Relaxed structures from a DFT study of Pt on Ti's site in TiN (Fm-3m)

They can include metastable forms and reference structures, such as a clean host or a free molecule. Learned potentials proposed many of the starting structures, and made any amorphous part.

A periodic cell (N64PtTi63), relaxed in PBEsol:
128
Lattice="0 8.4076 8.4076 8.4076 0 8.4076 8.4076 8.4076 0" pbc="T T T"
N 2.11 2.104 2.102
N 4.206 4.205 2.101
Ti 4.217 6.309 2.1
N 6.313 6.315 2.093
Ti 8.404 6.319 2.089
Ti 6.316 8.409 2.106
N 8.475 8.409 2.247
N 4.206 2.104 4.203
Ti 0.019 4.206 4.203
N 2.104 4.205 4.203
Ti 4.188 4.205 4.203
N 6.31 4.205 4.203
N 4.206 6.307 4.204
Ti 6.312 6.313 4.196
N 8.41 6.308 4.198
Ti 10.509 6.315 4.204
N 6.307 8.409 4.2
N 10.512 8.409 4.208
Ti 12.59 8.409 4.193
Ti 6.312 10.505 4.196
N 8.41 10.511 4.199
Ti 10.509 10.503 4.204
Ti 8.431 8.409 4.266
Ti 4.217 2.102 6.307
N 6.313 2.095 6.313
Ti 8.405 2.092 6.317
N 4.206 4.205 6.305
Ti 6.312 4.198 6.311
N 8.41 4.2 6.306
Ti 10.509 4.206 6.313
N 2.11 6.307 6.305
Ti 4.224 6.307 6.305
N 6.309 6.307 6.306
Ti 8.394 6.297 6.296
N 10.509 6.306 6.304
Ti 2.109 8.409 6.323
N 4.208 8.409 6.308
Ti 6.296 8.409 6.304
N 8.398 8.409 6.327
Ti 10.501 8.409 6.301
N 12.607 8.409 6.295
Ti 4.224 10.512 6.305
N 6.309 10.511 6.305
Ti 8.394 10.521 6.296
N 10.509 10.512 6.304
Ti 6.312 12.62 6.311
N 8.41 12.618 6.305
Ti 10.509 12.612 6.313
Ti 6.317 2.107 8.407
N 8.475 2.249 8.407
N 6.307 4.202 8.407
N 10.512 4.21 8.407
Ti 12.59 4.195 8.407
Ti 8.431 4.268 8.407
Ti 2.109 6.326 8.407
N 4.208 6.31 8.407
Ti 6.296 6.306 8.407
N 8.398 6.329 8.407
Ti 10.501 6.304 8.407
N 12.607 6.297 8.407
N 2.177 8.409 8.407
Ti 4.248 8.409 8.407
N 6.33 8.409 8.407
Ti 8.43 8.409 8.407
N 10.472 8.409 8.407
Ti 12.477 8.409 8.407
N 14.425 8.41 8.407
Pt 16.347 8.406 8.408
Ti 2.108 10.493 8.407
N 4.208 10.508 8.407
Ti 6.296 10.512 8.407
N 8.398 10.489 8.407
Ti 10.501 10.515 8.407
N 12.607 10.521 8.407
N 6.307 12.616 8.407
Ti 8.431 12.55 8.407
N 10.513 12.609 8.407
Ti 12.59 12.623 8.407
N 8.476 14.57 8.407
Ti 6.316 14.71 8.407
Ti 8.405 2.091 10.497
Ti 6.312 4.198 10.504
N 8.41 4.2 10.509
Ti 10.509 4.206 10.501
Ti 4.224 6.307 10.509
N 6.309 6.307 10.509
Ti 8.394 6.297 10.519
N 10.509 6.306 10.51
Ti 2.109 8.409 10.492
N 4.208 8.409 10.506
Ti 6.296 8.409 10.51
N 8.398 8.409 10.487
Ti 10.501 8.409 10.513
N 12.607 8.409 10.519
Ti 4.224 10.512 10.509
N 6.309 10.511 10.509
Ti 8.394 10.521 10.519
N 10.509 10.512 10.51
Ti 12.625 10.51 10.507
N 14.721 10.503 10.501
Ti 6.312 12.62 10.504
N 8.41 12.618 10.509
Ti 10.509 12.612 10.501
N 12.613 12.613 10.509
N 10.517 14.714 10.51
Ti 8.431 8.409 12.548
Ti 6.312 6.313 12.618
N 8.41 6.308 12.616
Ti 10.509 6.315 12.61
N 6.307 8.409 12.614
N 10.512 8.409 12.606
Ti 12.59 8.409 12.621
Ti 6.312 10.505 12.618
N 8.41 10.511 12.616
Ti 10.509 10.503 12.61
N 12.613 10.511 12.611
Ti 8.426 12.613 12.611
N 10.511 12.613 12.611
Ti 12.596 12.613 12.611
N 14.718 12.613 12.611
N 12.613 14.715 12.611
N 8.475 8.41 14.567
Ti 8.405 6.319 14.725
Ti 6.317 8.409 14.709
N 10.517 10.512 14.712
N 12.613 12.613 14.713
Ti 12.625 14.716 14.715
N 14.72 14.723 14.721
